Relaxed surfaces of Al2Cs3H3F6 (P63/m)

Miller indices refer to the conventional cell with roughly a = 9.9 Å, c = 8.0 Å. A slab's termination, or an adsorbate's site, needn't be the most stable one. Unless it was free, the lattice is the bulk crystal's, which may come from another functional.

A (10-10) slab (8 Al, 12 Cs, 24 F and 12 H atoms), relaxed in r2SCAN+rVV10:
56
Lattice="7.9313 0 0 0 10.0593 0 0 0 32.8256" pbc="T T F"
Cs 5.948 6.234 8.387
F 4.175 4.262 9.307
F 7.722 4.262 9.307
H 1.983 5.681 9.466
H 1.983 3.711 10.572
Al 0.751 5.001 10.576
Al 3.215 5.001 10.576
F 4.119 6.532 10.566
F 7.778 6.532 10.566
Cs 5.948 2.278 10.734
Cs 1.983 8.578 11.236
H 1.983 5.642 11.719
F 4.114 4.29 11.918
F 7.783 4.29 11.918
F 0.148 0.698 12.195
F 3.818 0.698 12.195
H 5.948 9.397 12.389
Cs 5.948 6.454 12.93
Cs 1.983 2.699 13.367
H 5.948 1.268 13.549
Al 4.709 10.028 13.523
Al 7.188 10.028 13.523
F 0.148 8.511 13.553
F 3.818 8.511 13.553
H 5.948 9.36 14.638
F 0.155 0.755 14.815
F 3.81 0.755 14.815
Cs 1.983 8.786 15.938
Cs 5.948 1.273 16.888
F 4.121 9.304 18.011
F 7.776 9.304 18.011
H 1.983 0.699 18.188
Al 0.743 0.031 19.302
Al 3.223 0.031 19.302
F 4.113 1.548 19.273
F 7.784 1.548 19.273
H 1.983 8.792 19.277
Cs 5.948 7.361 19.459
Cs 1.983 3.606 19.896
H 1.983 0.662 20.436
F 4.113 9.361 20.631
F 7.783 9.361 20.631
F 0.148 5.769 20.908
F 3.817 5.769 20.908
H 5.948 4.417 21.107
Cs 5.948 1.481 21.59
Cs 1.983 7.781 22.092
Al 4.716 5.059 22.25
Al 7.18 5.059 22.25
F 0.154 3.527 22.26
F 3.812 3.527 22.26
H 5.948 6.348 22.254
H 5.948 4.378 23.359
F 0.209 5.798 23.519
F 3.757 5.798 23.519
Cs 1.983 3.825 24.438

A (12-30) slab (16 Al, 24 Cs, 48 F and 24 H atoms), relaxed in r2SCAN+rVV10:
112
Lattice="7.9313 0 0 0 26.6145 0 0 0 31.0943" pbc="T T F"
Cs 5.948 22.733 8.357
F 4.172 20.57 8.595
F 7.725 20.57 8.595
Cs 1.983 14.645 8.686
H 1.983 21.863 9.2
Cs 5.948 18.25 9.314
H 1.983 19.643 9.621
H 5.948 14.905 9.867
Al 0.751 20.865 10.036
Al 3.214 20.865 10.036
F 0.15 16.271 10.141
F 3.815 16.271 10.141
F 4.12 22.319 10.512
F 7.776 22.319 10.512
F 0.21 13.728 10.673
F 3.756 13.728 10.673
F 4.11 19.76 11.081
F 7.787 19.76 11.081
Al 4.716 15.117 11.151
Al 7.181 15.117 11.151
H 1.983 21.111 11.323
Cs 5.948 5.742 11.628
H 5.948 16.35 11.596
F 4.177 3.571 11.84
F 7.72 3.571 11.84
Cs 1.983 24.058 11.786
H 5.948 14.14 11.993
Cs 1.983 17.778 11.956
Cs 5.948 1.21 12.536
H 1.983 4.858 12.464
F 0.15 15.462 12.629
F 3.815 15.462 12.629
Cs 5.948 21.498 12.731
H 1.983 2.633 12.847
Cs 1.983 13.175 13.064
H 5.948 24.47 13.129
Al 0.751 3.844 13.282
Al 3.215 3.844 13.282
F 0.146 25.827 13.382
F 3.82 25.827 13.382
F 4.117 5.293 13.786
F 7.78 5.293 13.786
F 0.151 23.263 13.958
F 3.815 23.263 13.958
F 4.111 2.724 14.31
F 7.786 2.724 14.31
Al 4.709 24.709 14.409
Al 7.188 24.709 14.409
H 1.983 4.07 14.575
Cs 5.948 15.248 14.764
H 5.948 25.931 14.843
Cs 1.983 0.722 15.149
Cs 1.983 6.989 15.12
F 4.117 12.976 15.21
F 7.78 12.976 15.21
H 5.948 23.718 15.251
H 1.983 14.302 15.843
Cs 5.948 10.685 15.945
F 0.151 25.045 15.885
F 3.814 25.045 15.885
Cs 5.948 4.418 15.974
H 1.983 12.09 16.251
Cs 1.983 22.772 16.33
H 5.948 7.336 16.519
Al 0.743 13.311 16.686
Al 3.222 13.311 16.686
F 0.146 8.683 16.784
F 3.82 8.683 16.784
F 4.117 14.758 17.136
F 7.78 14.758 17.136
F 0.151 6.114 17.308
F 3.814 6.114 17.308
F 4.111 12.194 17.712
F 7.786 12.194 17.712
Al 4.716 7.563 17.813
Al 7.181 7.563 17.813
H 1.983 13.551 17.965
Cs 5.948 24.846 18.03
H 5.948 8.773 18.247
Cs 1.983 16.522 18.364
F 4.116 22.558 18.465
F 7.781 22.558 18.465
H 5.948 6.549 18.63
Cs 1.983 10.196 18.558
Cs 5.948 20.243 19.139
H 1.983 23.88 19.102
F 0.212 7.835 19.254
F 3.754 7.835 19.254
Cs 5.948 13.962 19.308
Cs 1.983 5.665 19.466
H 1.983 21.67 19.498
H 5.948 16.909 19.771
Al 0.75 22.904 19.943
Al 3.215 22.904 19.943
F 0.144 18.26 20.013
F 3.821 18.26 20.013
F 4.176 24.293 20.422
F 7.721 24.293 20.422
F 0.155 15.702 20.582
F 3.811 15.702 20.582
F 4.116 21.75 20.954
F 7.781 21.75 20.954
Al 4.717 17.156 21.058
Al 7.18 17.156 21.058
H 1.983 23.116 21.227
H 5.948 18.378 21.473
Cs 1.983 19.771 21.78
H 5.948 16.158 21.895
Cs 5.948 23.376 22.408
F 0.206 17.451 22.5
F 3.76 17.451 22.5
Cs 1.983 15.288 22.738

A (21-30) slab (16 Al, 24 Cs, 48 F and 24 H atoms), relaxed in r2SCAN+rVV10:
112
Lattice="7.9313 0 0 0 26.6145 0 0 0 32.745" pbc="T T F"
Cs 1.983 23.212 8.425
H 5.948 23.031 9.625
F 0.209 21.641 9.945
F 3.756 21.641 9.945
Cs 5.948 26.339 10.293
F 0.152 24.2 10.377
F 3.814 24.2 10.377
F 4.174 2.151 10.467
F 7.723 2.151 10.467
Al 4.716 22.759 10.898
Al 7.181 22.759 10.898
Cs 5.948 4.259 11.036
H 1.983 0.913 11.081
H 5.948 21.543 11.323
H 1.983 3.133 11.501
Cs 1.983 13.712 11.652
H 5.948 23.747 11.761
Al 0.751 1.899 11.914
Al 3.215 1.899 11.914
Cs 1.983 20.251 11.949
F 0.148 22.538 12.401
F 3.817 22.538 12.401
F 4.109 0.488 12.483
F 7.788 0.488 12.483
Cs 1.983 24.946 12.607
H 5.948 13.539 12.844
F 4.119 3.077 12.892
F 7.778 3.077 12.892
H 1.983 1.656 13.201
F 0.211 12.145 13.162
F 3.755 12.145 13.162
F 0.152 14.707 13.608
F 3.814 14.707 13.608
Cs 5.948 16.871 13.637
F 4.114 19.242 13.852
F 7.783 19.242 13.852
Al 4.716 13.26 14.116
Al 7.181 13.26 14.116
Cs 5.948 21.515 14.297
H 5.948 12.042 14.535
H 1.983 18.02 14.478
Cs 5.948 1.487 14.645
Cs 1.983 4.208 14.724
H 1.983 20.22 14.947
H 5.948 14.241 14.985
Cs 1.983 10.747 15.208
Al 0.743 18.985 15.345
Al 3.223 18.985 15.345
F 0.147 13.031 15.618
F 3.819 13.031 15.618
Cs 1.983 15.385 15.889
F 4.114 17.561 15.867
F 7.783 17.561 15.867
H 5.948 4.096 16.125
F 4.119 20.152 16.309
F 7.778 20.152 16.309
F 0.153 2.661 16.435
F 3.813 2.661 16.435
H 1.983 18.717 16.62
F 0.148 5.252 16.878
F 3.818 5.252 16.878
Cs 5.948 7.428 16.856
F 4.112 9.781 17.127
F 7.785 9.781 17.127
Al 4.709 3.828 17.4
Al 7.188 3.828 17.4
Cs 5.948 12.065 17.537
H 5.948 2.592 17.798
H 1.983 8.572 17.76
Cs 5.948 18.605 18.021
Cs 1.983 21.325 18.1
H 1.983 10.771 18.21
H 5.948 4.793 18.267
Cs 1.983 1.297 18.448
Al 0.751 9.553 18.629
Al 3.215 9.553 18.629
F 0.148 3.57 18.893
F 3.817 3.57 18.893
Cs 1.983 5.941 19.108
F 4.117 8.105 19.137
F 7.78 8.105 19.137
H 5.948 21.156 19.544
F 4.177 10.667 19.583
F 7.72 10.667 19.583
H 1.983 9.274 19.901
F 0.153 19.735 19.853
F 3.812 19.735 19.853
Cs 5.948 24.481 20.138
F 4.114 0.274 20.344
F 7.783 0.274 20.344
F 0.144 22.324 20.262
F 3.822 22.324 20.262
Cs 5.948 2.561 20.796
Al 4.717 20.914 20.831
Al 7.18 20.914 20.831
H 1.983 25.68 20.984
Cs 5.948 9.101 21.093
H 5.948 19.679 21.244
H 1.983 1.269 21.422
Cs 1.983 18.553 21.709
H 5.948 21.9 21.664
Al 0.75 0.053 21.847
Al 3.215 0.053 21.847
F 0.208 20.661 22.278
F 3.757 20.661 22.278
F 4.118 25.227 22.368
F 7.779 25.227 22.368
Cs 1.983 23.088 22.452
F 4.175 1.171 22.8
F 7.722 1.171 22.8
H 1.983 26.396 23.12
Cs 5.948 26.214 24.32

A (11-20) slab (12 Al, 18 Cs, 36 F and 18 H atoms), relaxed in r2SCAN+rVV10:
84
Lattice="7.9313 0 0 0 17.4233 0 0 0 31.883" pbc="T T F"
Cs 1.983 14.453 8.386
F 4.173 2.868 9.406
F 7.724 2.868 9.406
Cs 5.948 5.041 9.582
H 5.948 14.491 9.596
Cs 5.948 0.452 9.669
F 0.15 15.781 10.121
F 3.815 15.781 10.121
H 1.983 1.762 10.235
H 1.983 4.022 10.246
F 0.21 13.185 10.169
F 3.756 13.185 10.169
Al 0.751 2.882 10.875
Al 3.214 2.882 10.875
Al 4.716 14.46 10.898
Al 7.181 14.46 10.898
H 5.948 13.344 11.541
F 4.119 4.218 11.622
F 7.778 4.218 11.622
H 5.948 15.588 11.565
F 4.11 1.598 11.691
F 7.787 1.598 11.691
H 1.983 2.876 12.185
Cs 1.983 16.921 12.184
Cs 1.983 12.192 12.401
F 0.15 14.524 12.415
F 3.816 14.524 12.415
Cs 1.983 5.664 13.214
Cs 5.948 2.981 13.638
F 4.117 11.597 14.461
F 7.78 11.597 14.461
Cs 5.948 13.911 14.468
H 5.948 5.814 14.608
Cs 5.948 9.217 14.702
F 0.148 7.093 15.128
F 3.817 7.093 15.128
F 0.152 4.465 15.181
F 3.814 4.465 15.181
H 1.983 10.52 15.303
H 1.983 12.769 15.348
Al 4.709 5.793 15.91
Al 7.188 5.793 15.91
Al 0.743 11.63 15.973
Al 3.223 11.63 15.973
H 5.948 4.655 16.535
H 5.948 6.903 16.58
F 4.117 12.959 16.702
F 7.78 12.959 16.702
F 4.114 10.33 16.755
F 7.783 10.33 16.755
Cs 1.983 8.206 17.181
H 1.983 11.609 17.275
Cs 1.983 3.512 17.415
F 0.152 5.826 17.422
F 3.814 5.826 17.422
Cs 1.983 14.442 18.245
Cs 5.948 11.76 18.669
F 4.116 2.9 19.468
F 7.781 2.9 19.468
Cs 5.948 5.231 19.482
Cs 5.948 0.502 19.699
H 5.948 14.548 19.699
F 0.145 15.825 20.192
F 3.821 15.825 20.192
H 1.983 1.836 20.318
H 1.983 4.079 20.342
F 0.154 13.205 20.261
F 3.812 13.205 20.261
Al 0.751 2.963 20.985
Al 3.215 2.963 20.985
Al 4.717 14.541 21.008
Al 7.18 14.541 21.008
H 5.948 13.401 21.637
H 5.948 15.661 21.648
F 4.176 4.238 21.714
F 7.721 4.238 21.714
F 4.116 1.642 21.762
F 7.781 1.642 21.762
Cs 1.983 16.971 22.214
H 1.983 2.932 22.287
Cs 1.983 12.382 22.301
F 0.208 14.556 22.477
F 3.758 14.556 22.477
Cs 5.948 2.97 23.497

A (10-11) slab (8 Al, 12 Cs, 24 F and 12 H atoms), relaxed in r2SCAN+rVV10:
56
Lattice="10.0593 0 0 5.0297 11.7812 0 0 0 28.1633" pbc="T T F"
F 14.122 11.171 8.27
Cs 7.923 1.957 8.885
F 5.814 4.098 9.15
F 6.412 10.107 9.073
Cs 6.045 7.128 9.361
Al 4.89 10.708 9.713
H 0.522 0.612 9.918
F 3.491 3.104 10.044
F 4.162 9.145 10.007
Cs 3.371 0.258 10.205
Al 5.017 3.693 10.657
H 13.707 11.538 10.76
F 5.754 2.096 10.855
H 4.348 5.339 10.881
F 9.309 2.165 11.433
H 5.645 10.706 11.399
Al 10.017 0.553 11.619
H 6.334 4.529 11.579
Cs 11.525 4.106 12.053
F 1.503 1.131 12.256
F 5.821 6.909 12.291
H 4.426 3.665 12.379
Al 5.047 5.34 12.531
Cs 13.807 8.981 12.933
F 9.277 0.206 13.177
F 3.541 5.969 13.191
Cs 7.306 2.463 13.539
F 9.293 4.591 14.083
F 5.796 4.985 14.081
Cs 7.783 7.113 14.625
F 11.548 3.607 14.972
F 5.812 9.37 14.986
Cs 1.282 0.596 15.23
Al 10.042 4.237 15.633
H 10.663 5.911 15.784
F 9.268 2.667 15.873
F 13.586 8.445 15.907
Cs 3.564 5.471 16.11
Al 5.072 9.024 16.544
H 8.755 5.047 16.585
F 5.78 7.411 16.73
H 14.473 10.651 16.765
H 10.741 4.238 17.283
F 9.335 7.48 17.309
H 6.412 9.82 17.403
Al 10.072 5.883 17.506
Cs 11.718 9.319 17.958
F 11.598 6.473 18.119
F 0.868 0.432 18.157
H 4.507 8.965 18.245
Al 5.169 10.65 18.45
Cs 9.044 2.449 18.802
F 9.275 5.478 19.014
F 13.707 11.251 19.091
Cs 7.166 7.619 19.278
F 5.997 10.187 19.894

A (20-21) slab (12 Al, 18 Cs, 36 F and 18 H atoms), relaxed in r2SCAN+rVV10:
84
Lattice="10.0593 0 0 5.0297 18.0973 0 0 0 28.8858" pbc="T T F"
H 6.031 0.613 8.072
Cs 3.961 5.032 8.26
F 5.882 3.061 8.477
F 4.494 15.972 8.795
Cs 1.723 0.014 9.03
F 3.596 2.266 9.034
Al 5.217 1.529 9.157
H 5.049 13.269 9.158
Al 5.093 14.727 9.774
H 4.479 0.156 9.927
F 5.855 6.101 10.018
F 6.628 15.262 10.255
Cs 7.94 4 10.376
F 9.482 1.244 10.574
Cs 12.403 17.308 10.554
F 6.044 1.861 10.686
F 3.568 5.463 11.094
H 4.38 7.875 11.227
F 4.137 14.791 11.189
Al 5.079 6.27 11.581
F 1.581 0.529 11.863
H 10.78 2.975 11.893
Cs 3.778 11.848 12.05
Al 10.118 1.346 12.21
H 6.345 7.351 12.215
F 5.782 9.867 12.185
Cs 3.663 2.741 12.266
F 5.806 4.832 12.302
H 8.823 2.402 12.836
F 9.41 4.915 12.814
Cs 11.551 6.997 12.751
Al 5.038 8.408 12.804
F 14.318 18.008 12.822
H 4.407 6.755 13.18
F 3.495 9.18 13.218
Cs 6.366 15.961 13.219
Al 10.124 3.466 13.493
H 0.694 1.818 13.826
F 5.757 13.091 13.823
F 1.585 4.205 13.984
Cs 7.762 10.685 14.229
F 5.73 8.527 14.424
F 9.359 8.135 14.462
Cs 7.327 5.977 14.657
F 13.504 12.457 14.902
F 9.332 3.571 15.063
H 4.336 14.844 15.06
Al 4.965 13.196 15.393
Cs 8.723 0.701 15.667
F 11.594 7.483 15.668
H 10.682 9.907 15.706
H 6.266 14.26 16.049
Al 10.051 8.254 16.082
Cs 3.538 9.665 16.135
F 5.679 11.747 16.071
F 5.8 16.751 16.064
F 9.283 11.83 16.584
Cs 11.426 13.921 16.62
F 9.307 6.795 16.701
H 8.744 9.311 16.671
Al 4.971 15.316 16.676
Cs 11.311 4.814 16.836
H 4.309 13.687 16.993
F 13.508 16.133 17.023
Al 10.01 10.392 17.305
F 0.893 1.871 17.696
H 10.709 8.787 17.659
F 11.521 11.199 17.792
F 9.045 14.801 18.2
F 5.607 15.418 18.312
Cs 7.716 17.452 18.332
Cs 7.149 12.662 18.51
F 8.461 1.4 18.631
F 9.234 10.561 18.868
H 10.61 16.506 18.959
Al 9.996 1.935 19.112
H 10.04 3.393 19.728
Al 9.872 15.133 19.729
F 11.493 14.396 19.852
Cs 13.366 16.648 19.856
F 0.536 0.69 20.091
F 9.207 13.601 20.409
Cs 11.128 11.63 20.626
H 9.058 16.049 20.814

A (11-22) slab (16 Al, 24 Cs, 48 F and 24 H atoms), relaxed in r2SCAN+rVV10:
112
Lattice="12.81 0 0 0 17.4233 0 0 0 30.949" pbc="T T F"
F 6.112 11.835 8.328
Cs 8.921 12.413 8.78
F 11.827 13.295 8.787
F 11.877 15.99 8.867
Cs 1.65 11.959 9.405
F 4.254 10.43 9.693
F 4.234 13.043 9.782
Al 5.401 11.746 9.895
Al 11.779 14.626 9.925
Cs 1.052 0.262 10.029
H 0.784 14.612 10.125
F 10.062 14.595 10.241
H 6.714 10.632 10.473
H 6.64 12.88 10.605
F 2.215 2.84 11.157
H 12.082 13.425 11.294
H 12.077 15.682 11.393
Cs 5.297 8.403 11.564
F 7.886 4.479 11.678
F 7.873 7.164 11.702
H 5.148 11.63 11.733
F 8.666 11.677 11.662
Cs 5.114 3.377 11.755
Al 6.914 11.698 11.896
Al 0.521 14.517 11.89
F 1.655 13.179 12.106
F 1.73 15.793 12.129
Cs 10.524 3.202 12.389
Cs 4.376 14.425 12.361
F 0.315 1.632 12.517
F 0.381 4.236 12.539
Al 1.506 2.917 12.758
Al 7.828 5.821 12.812
F 6.066 5.816 13.012
H 9.603 5.868 13.033
F 6.878 10.349 13.046
Cs 9.607 9.239 13.136
F 6.91 12.969 13.119
Cs 9.773 13.975 13.115
H 2.774 1.766 13.371
H 2.773 4.019 13.386
F 12.735 14.53 13.551
H 8.082 4.665 14.181
H 8.024 6.907 14.253
H 1.215 2.869 14.548
F 10.951 11.629 14.504
F 4.742 2.843 14.563
Cs 1.179 16.98 14.707
Al 2.986 2.882 14.766
Al 9.323 5.809 14.808
Cs 1.056 12.207 14.907
F 10.465 4.474 15.009
F 3.885 13.203 15.046
F 3.913 15.829 14.991
F 10.493 7.095 15.062
Cs 0.366 5.684 15.223
Cs 6.467 11.739 15.726
F 2.948 4.22 15.903
F 9.149 10.328 15.887
F 9.178 12.949 15.94
F 2.919 1.594 15.958
Cs 5.776 5.217 16.042
Al 10.32 11.615 16.141
Cs 5.654 0.443 16.242
Al 3.847 14.541 16.183
F 8.692 5.794 16.445
F 2.091 14.581 16.386
H 5.618 14.554 16.401
H 11.619 10.516 16.696
H 11.561 12.758 16.768
F 6.908 2.893 17.398
H 4.06 13.404 17.563
H 4.058 15.657 17.578
Cs 9.869 3.448 17.834
F 12.732 4.455 17.83
Cs 10.036 8.185 17.813
F 12.765 7.074 17.903
F 0.767 11.608 17.937
H 10.039 11.555 17.916
Al 11.815 11.603 18.137
Al 5.327 14.506 18.191
F 6.452 13.187 18.41
F 6.518 15.792 18.432
Cs 2.457 2.998 18.588
Cs 9.118 14.222 18.56
F 5.102 1.63 18.82
F 5.178 4.244 18.843
Al 6.312 2.906 19.059
Al 12.728 5.725 19.053
H 1.685 5.793 19.216
F 11.769 10.259 19.247
Cs 1.718 14.046 19.194
F 10.977 5.746 19.287
F 11.756 12.944 19.271
Cs 1.535 9.021 19.385
H 7.566 1.742 19.556
H 7.56 3.998 19.655
F 4.617 14.583 19.792
H 0.193 4.543 20.344
H 0.118 6.792 20.476
F 9.581 2.829 20.708
H 6.048 2.811 20.824
Cs 5.78 17.161 20.92
Al 7.863 2.797 21.024
Al 1.431 5.677 21.054
F 2.599 4.38 21.166
F 2.578 6.994 21.256
Cs 5.183 5.464 21.544
F 7.765 1.433 22.082
F 7.815 4.128 22.162
Cs 10.721 5.011 22.169
F 0.721 5.588 22.621

A (20-21) slab (12 Al, 18 Cs, 36 F and 18 H atoms), relaxed in r2SCAN+rVV10:
84
Lattice="10.0593 0 0 5.0297 18.0973 0 0 0 28.9802" pbc="T T F"
F 5.846 5.934 8.257
Cs 7.969 4.05 8.615
F 9.11 1.361 8.84
F 3.507 5.421 9.423
H 4.426 7.8 9.471
Al 5.06 6.156 9.777
F 1.409 0.598 9.911
H 10.624 3.024 10.029
Cs 3.836 11.646 10.2
Al 9.947 1.375 10.346
Cs 3.432 2.78 10.378
H 6.385 7.219 10.434
F 5.863 9.761 10.393
F 5.758 4.704 10.543
Cs 11.58 6.982 10.921
F 9.375 4.977 10.994
Al 5.109 8.294 11.029
H 8.721 2.482 11.105
F 14.262 18.064 11.111
Cs 6.218 16.106 11.239
H 4.453 6.695 11.442
F 3.585 9.135 11.452
Al 10.075 3.5 11.665
F 5.749 13.091 11.839
H 0.657 1.873 11.96
F 1.569 4.233 12.086
Cs 7.81 10.638 12.411
F 5.814 8.474 12.648
F 9.37 8.131 12.713
Cs 7.341 5.895 12.867
F 3.503 12.397 12.986
H 4.302 14.816 13.093
F 9.341 3.672 13.255
Al 5.005 13.209 13.443
Cs 8.689 0.824 13.923
F 11.642 7.499 13.881
H 10.714 9.91 13.933
H 6.287 14.312 14.02
F 5.739 16.777 13.99
F 5.768 11.793 14.146
Al 10.117 8.255 14.289
Cs 3.623 9.663 14.322
Cs 11.466 13.951 14.658
Al 4.972 15.359 14.691
F 9.321 11.821 14.834
F 9.35 6.837 14.99
H 8.802 9.302 14.96
H 4.375 13.704 15.047
Cs 1.37 4.693 15.057
F 13.507 16.115 15.099
Al 10.084 10.405 15.538
F 0.719 1.844 15.725
H 10.787 8.798 15.887
F 11.586 11.216 15.995
Cs 7.748 17.719 16.114
F 9.275 15.14 16.332
F 5.719 15.483 16.268
Cs 7.279 12.976 16.569
F 8.49 1.284 16.895
H 9.403 3.643 17.02
F 9.34 10.522 17.141
Al 10.043 2.017 17.315
F 11.504 14.479 17.528
H 10.636 16.919 17.539
Cs 8.871 7.508 17.742
H 1.339 3.035 17.875
F 10.886 5.55 17.87
F 0.685 0.539 17.987
Al 9.98 15.32 17.952
Cs 13.569 16.632 18.06
F 4.301 0.813 18.437
H 8.704 16.395 18.546
Cs 6.627 2.737 18.602
Al 10.171 4.142 18.634
F 9.226 13.853 18.587
Cs 11.253 11.968 18.78
H 9.494 2.493 18.951
F 8.65 4.918 19.069
Al 10.029 17.458 19.203
H 10.663 15.814 19.51
F 6.552 0.095 19.557
F 11.009 4.156 20.141
Cs 2.091 1.467 20.366
F 9.243 17.68 20.723

A (10-11) slab (8 Al, 12 Cs, 24 F and 12 H atoms), relaxed in r2SCAN+rVV10:
56
Lattice="10.0593 0 0 5.0297 11.7812 0 0 0 27.7161" pbc="T T F"
H 5.069 5.766 7.574
F 4.504 8.452 8.054
H 11.021 11.23 8.337
Al 5.116 6.971 8.599
Cs 6.732 10.406 8.939
F 6.653 7.335 9.215
F 5.821 1.627 9.52
Al 10.206 11.735 9.663
F 3.549 0.675 9.795
Cs 3.846 3.564 9.794
H 9.478 10.181 9.947
F 4.171 6.602 9.975
Cs 12.391 9.127 10.144
F 14.467 11.1 10.818
F 11.047 11.56 11.213
Cs 7.896 1.945 11.503
F 6.575 10.032 11.803
F 5.802 4.177 11.903
Cs 6.39 7.087 12.251
Al 5.049 10.676 12.397
F 4.24 9.113 12.524
H 0.669 0.551 12.626
F 3.499 3.187 12.706
Cs 3.598 0.174 12.917
H 13.812 11.464 13.335
Al 5.011 3.749 13.417
F 5.743 2.166 13.587
H 4.364 5.406 13.638
F 9.346 2.071 14.129
H 5.696 10.613 14.079
Al 10.078 0.488 14.299
H 6.307 4.554 14.381
Cs 11.491 4.063 14.799
F 1.53 1.05 15.01
H 4.36 3.686 15.09
F 5.82 6.906 15.192
Al 5.01 5.342 15.319
Cs 13.729 8.932 15.465
F 9.287 0.06 15.813
F 3.484 5.986 15.913
Cs 7.193 2.292 16.213
F 9.071 4.458 16.503
F 5.652 4.918 16.898
Cs 7.727 6.891 17.572
F 5.888 9.417 17.741
H 10.641 5.838 17.769
Cs 1.183 0.673 17.922
F 11.54 3.563 17.921
Al 9.912 4.284 18.053
F 9.268 2.61 18.196
F 13.466 8.684 18.501
Cs 3.328 5.613 18.777
Al 4.943 9.047 19.117
H 9.098 4.788 19.379
F 5.555 7.566 19.663
H 4.99 10.252 20.142

A (11-20) slab (12 Al, 18 Cs, 36 F and 18 H atoms), relaxed in r2SCAN+rVV10:
84
Lattice="7.9313 0 0 0 17.4233 0 0 0 31.055" pbc="T T F"
Cs 5.948 11.891 8.599
F 4.172 2.985 8.907
F 7.725 2.985 8.907
Cs 5.948 5.103 9.076
Cs 5.948 0.493 9.155
H 5.948 14.536 9.256
H 1.983 1.895 9.733
H 1.983 4.152 9.761
F 0.107 13.177 9.84
F 3.858 13.177 9.84
F 0.105 15.857 9.772
F 3.861 15.857 9.772
Al 0.751 2.993 10.377
Al 3.215 2.993 10.377
Al 4.695 14.563 10.557
Al 7.202 14.563 10.557
F 4.122 4.329 11.132
F 7.775 4.329 11.132
F 4.113 1.711 11.185
F 7.783 1.711 11.185
H 5.948 13.392 11.184
H 5.948 15.641 11.229
Cs 1.983 17.013 11.622
H 1.983 2.988 11.689
Cs 1.983 12.321 12.025
F 0.153 14.578 12.075
F 3.813 14.578 12.075
Cs 1.983 5.697 12.778
Cs 5.948 3.028 13.132
F 4.12 11.605 14.057
F 7.777 11.605 14.057
Cs 5.948 13.951 14.122
H 5.948 5.847 14.185
Cs 5.948 9.222 14.312
F 0.151 4.485 14.739
F 3.814 4.485 14.739
F 0.147 7.111 14.714
F 3.819 7.111 14.714
H 1.983 10.518 14.884
H 1.983 12.764 14.961
Al 4.709 5.801 15.484
Al 7.188 5.801 15.484
Al 0.743 11.622 15.571
Al 3.223 11.622 15.571
H 5.948 4.659 16.094
H 5.948 6.905 16.171
F 4.113 10.312 16.341
F 7.784 10.312 16.341
F 4.117 12.938 16.316
F 7.78 12.938 16.316
Cs 1.983 8.201 16.743
Cs 1.983 3.472 16.933
H 1.983 11.577 16.87
F 0.154 5.819 16.998
F 3.811 5.819 16.998
Cs 1.983 14.396 17.923
Cs 5.948 11.727 18.277
F 4.118 2.846 18.98
F 7.779 2.846 18.98
Cs 5.948 5.102 19.03
Cs 5.948 0.41 19.433
H 5.948 14.435 19.366
H 1.983 1.783 19.826
H 1.983 4.031 19.871
F 0.156 13.094 19.923
F 3.809 13.094 19.923
F 0.148 15.712 19.87
F 3.818 15.712 19.87
Al 0.729 2.86 20.498
Al 3.237 2.86 20.498
Al 4.717 14.43 20.678
Al 7.18 14.43 20.678
F 4.073 4.246 21.215
F 7.824 4.246 21.215
F 4.071 1.566 21.283
F 7.826 1.566 21.283
H 5.948 13.271 21.294
H 5.948 15.529 21.322
H 1.983 2.887 21.799
Cs 1.983 16.93 21.9
Cs 1.983 12.32 21.979
F 0.206 14.438 22.148
F 3.76 14.438 22.148
Cs 1.983 5.532 22.456

A (10-10) slab (12 Al, 18 Cs, 36 F and 18 H atoms), relaxed in r2SCAN+rVV10 with the first 30 atoms held:
84
Lattice="7.9313 0 0 0 10.0593 0 0 0 41.5372" pbc="T T F"
Cs 1.983 8.799 15.924
Cs 5.948 1.261 16.902
F 4.117 9.277 18.02
F 7.78 9.277 18.02
H 1.983 0.672 18.207
Al 0.743 0 19.317
Al 3.222 0 19.317
F 4.117 1.514 19.288
F 7.78 1.514 19.288
H 1.983 8.762 19.29
Cs 5.948 7.337 19.432
Cs 1.983 3.569 19.921
H 1.983 0.625 20.454
F 4.117 9.327 20.642
F 7.78 9.327 20.642
F 0.151 5.762 20.895
F 3.814 5.762 20.895
H 5.948 4.404 21.084
Cs 5.948 1.461 21.616
Cs 1.983 7.752 22.105
F 0.151 3.515 22.249
F 3.814 3.515 22.249
Al 4.709 5.03 22.221
Al 7.188 5.03 22.221
H 5.948 6.327 22.247
H 5.948 4.358 23.331
F 0.151 5.812 23.517
F 3.814 5.812 23.517
Cs 1.983 3.769 24.636
Cs 5.948 6.29 25.613
Cs 5.948 6.234 8.387
F 4.175 4.262 9.307
F 7.722 4.262 9.307
H 1.983 5.681 9.466
H 1.983 3.711 10.572
Al 0.751 5.001 10.576
Al 3.215 5.001 10.576
F 4.119 6.532 10.566
F 7.778 6.532 10.566
Cs 5.948 2.278 10.734
Cs 1.983 8.578 11.236
H 1.983 5.642 11.719
F 4.114 4.29 11.918
F 7.783 4.29 11.918
F 0.148 0.698 12.195
F 3.818 0.698 12.195
H 5.948 9.397 12.389
Cs 5.948 6.454 12.93
Cs 1.983 2.699 13.367
H 5.948 1.268 13.549
Al 4.709 10.028 13.523
Al 7.188 10.028 13.523
F 0.148 8.511 13.553
F 3.818 8.511 13.553
H 5.948 9.36 14.638
F 0.155 0.755 14.815
F 3.81 0.755 14.815
F 4.121 4.274 26.723
F 7.776 4.274 26.723
H 1.983 5.729 26.899
H 1.983 3.762 27.988
Al 0.743 5.061 28.014
Al 3.223 5.061 28.014
F 4.113 6.578 27.984
F 7.784 6.578 27.984
Cs 5.948 2.331 28.17
Cs 1.983 8.635 28.607
H 1.983 5.692 29.148
F 4.113 4.331 29.343
F 7.783 4.331 29.343
F 0.148 0.74 29.619
F 3.817 0.74 29.619
H 5.948 9.447 29.819
Cs 5.948 6.511 30.301
Cs 1.983 2.751 30.803
Al 4.716 0.029 30.961
Al 7.18 0.029 30.961
H 5.948 1.318 30.966
F 0.154 8.557 30.972
F 3.812 8.557 30.972
H 5.948 9.408 32.071
F 0.209 0.768 32.23
F 3.757 0.768 32.23
Cs 1.983 8.855 33.15
